Relaxed point defects in ZrNi2 (Fd-3m)

Each is one defect in a periodic cell, named by the atoms that it adds and removes. Nearby atoms may have rearranged, and its site needn't be the most stable one. Unless it was free, the lattice is the bulk crystal's, which may come from another functional.

One Ni vacancy (Ni31Zr16), relaxed in r2SCAN:
47
Lattice="-6.9132 6.9132 0 0 -6.9132 -6.9132 -6.9132 0 6.9132" pbc="T T T"
Ni -6.915 -1.726 -5.18
Ni -8.639 -0.002 -5.18
Zr -0.866 -4.321 -4.321
Zr -4.321 -0.866 -4.321
Ni -3.457 -3.457 -3.457
Ni -6.913 0 -3.457
Zr -6.047 -2.592 -2.592
Zr -9.505 0.866 -2.592
Ni -6.915 -5.18 -1.726
Ni -3.454 -1.726 -1.726
Ni -12.093 -0.002 -1.726
Ni -5.187 0.002 -1.733
Ni -6.912 1.726 -1.733
Ni -8.639 3.46 -1.726
Zr -4.321 -4.321 -0.866
Zr -7.776 -0.862 -0.862
Zr -0.861 -0.861 -0.861
Zr -4.317 2.596 -0.851
Ni -8.639 -5.18 -0.002
Ni -6.913 -3.457 0
Ni -12.093 -1.726 -0.002
Ni -5.187 -1.733 0.002
Ni -10.37 0 0
Ni -3.457 0 0
Ni -8.646 1.726 0.002
Ni -6.913 3.457 0
Zr -9.505 -2.592 0.866
Zr -12.964 0.862 0.862
Zr -6.052 0.861 0.861
Zr -9.509 4.317 0.851
Ni -6.912 -1.733 1.726
Ni -8.646 0.002 1.726
Ni -3.46 1.726 1.726
Ni -5.187 3.454 1.726
Ni -10.357 1.753 1.753
Ni -12.074 3.469 1.753
Zr -4.317 -0.851 2.596
Zr -7.764 2.596 2.596
Ni -8.666 5.161 3.444
Ni -8.639 -1.726 3.46
Ni -6.913 0 3.457
Ni -5.187 1.726 3.454
Ni -12.074 1.753 3.469
Zr -9.509 0.851 4.317
Zr -12.976 4.317 4.317
Ni -8.666 3.444 5.161
Ni -10.383 5.161 5.161
